Relaxed structures: Fm-3m NaI(100) on P42/mnm MgTa2O6(100)

2 cells of NaI(100) on 1 of MgTa2O6(100), with [011] along [010]; the film is strained by +4.3% and +1.7% in the plane and −1.1% along its normal. The learned potential PET-MAD placed the film on the substrate, for up to three pairs of terminations. DFT then relaxed up to 6 Å on each side of the interface, with the rest of the substrate held and the rest of the film rigid, and the same atoms of each slab alone.

The interface (12 I, 8 Mg, 12 Na, 48 O and 16 Ta atoms), relaxed in r2SCAN+rVV10:
96
Lattice="4.7057 0 0 0 9.1756 0 0 0 50.4" pbc="T T F"
O 2.829 2.908 6.931
O 2.824 6.266 6.927
O 3.132 0 7.064
Mg 2.354 4.588 7.906
Ta 2.459 1.528 8.036
Ta 2.459 7.645 8.034
O 1.206 9.173 8.651
O 1.237 2.949 8.89
O 1.24 6.227 8.895
O 3.691 1.589 9.445
O 3.692 7.586 9.443
O 3.742 4.588 9.477
Mg 0.037 -0.001 10.321
Ta 0.013 3.071 10.353
Ta 0.014 6.106 10.354
O 0.9 4.588 11.242
O 0.942 1.605 11.286
O 0.941 7.571 11.288
O 3.244 0 11.81
O 3.284 2.977 11.761
O 3.283 6.199 11.761
Ta 2.353 1.539 12.706
Mg 2.353 4.588 12.706
Ta 2.353 7.637 12.706
O 1.456 0 13.603
O 1.403 2.984 13.656
O 1.403 6.192 13.656
O 3.756 1.604 14.109
O 3.756 7.571 14.109
O 3.809 4.588 14.162
Mg 0 0 15.059
Ta 0 3.049 15.059
Ta 0 6.127 15.059
O 0.95 1.604 16.009
O 0.897 4.588 15.956
O 0.95 7.571 16.009
O 3.25 0 16.515
O 3.303 2.984 16.462
O 3.303 6.192 16.462
Ta 2.353 1.539 17.412
Mg 2.353 4.588 17.412
Ta 2.353 7.637 17.412
O 1.456 0 18.309
O 1.403 2.984 18.362
O 1.403 6.192 18.362
O 3.756 1.604 18.815
O 3.756 7.571 18.815
O 3.809 4.588 18.868
Mg 0 0 19.765
Ta 0 3.049 19.765
Ta 0 6.127 19.765
O 0.903 4.588 20.648
O 0.952 1.605 20.696
O 0.952 7.57 20.697
O 3.262 -0.001 21.249
O 3.316 2.97 21.199
O 3.316 6.206 21.2
Ta 2.355 1.509 22.13
Mg 2.374 4.588 22.118
Ta 2.354 7.665 22.132
O 1.374 0 22.996
O 1.294 2.993 22.968
O 1.293 6.183 22.969
O 3.559 1.628 23.631
O 3.558 7.547 23.633
O 3.559 4.588 23.769
Ta 0.083 3.07 24.39
Ta 0.083 6.106 24.393
Mg 4.657 0.001 24.714
O 0.904 4.587 25.234
O 0.601 1.743 25.527
O 0.602 7.435 25.528
I 3.179 0.007 27.595
I 3.291 4.599 27.598
Na 0.962 2.259 27.721
Na 0.961 6.934 27.725
Na 3.282 0.01 30.802
I 0.926 2.303 30.833
Na 3.286 4.598 30.801
I 0.925 6.893 30.835
I 3.278 0.011 33.987
Na 0.925 2.305 33.987
I 3.278 4.599 33.987
Na 0.925 6.893 33.987
Na 3.278 0.011 37.143
I 0.925 2.305 37.143
Na 3.278 4.599 37.143
I 0.925 6.893 37.143
I 3.279 0.012 40.268
Na 0.941 2.311 40.328
I 3.279 4.6 40.268
Na 0.941 6.899 40.328
Na 3.285 0.011 43.343
Na 3.285 4.599 43.343
I 0.93 2.304 43.499
I 0.93 6.891 43.499

The strained slab of Fm-3m NaI(100) alone (12 I and 12 Na atoms), relaxed in r2SCAN+rVV10:
24
Lattice="4.7057 0 0 0 9.1756 0 0 0 30.24" pbc="T T F"
I 3.283 0.019 7.195
I 3.283 4.606 7.19
Na 0.941 2.313 7.347
Na 0.944 6.894 7.347
Na 3.279 0.015 10.356
I 0.922 2.316 10.417
Na 3.282 4.603 10.356
I 0.927 6.9 10.415
I 3.273 0.018 13.538
Na 0.92 2.312 13.538
I 3.273 4.606 13.538
Na 0.92 6.9 13.538
Na 3.273 0.018 16.695
I 0.92 2.312 16.695
Na 3.273 4.606 16.695
I 0.92 6.9 16.695
I 3.274 0.019 19.819
I 3.274 4.607 19.819
Na 0.935 2.318 19.879
Na 0.935 6.906 19.879
Na 3.28 0.018 22.894
Na 3.28 4.606 22.894
I 0.925 2.311 23.05
I 0.925 6.898 23.05
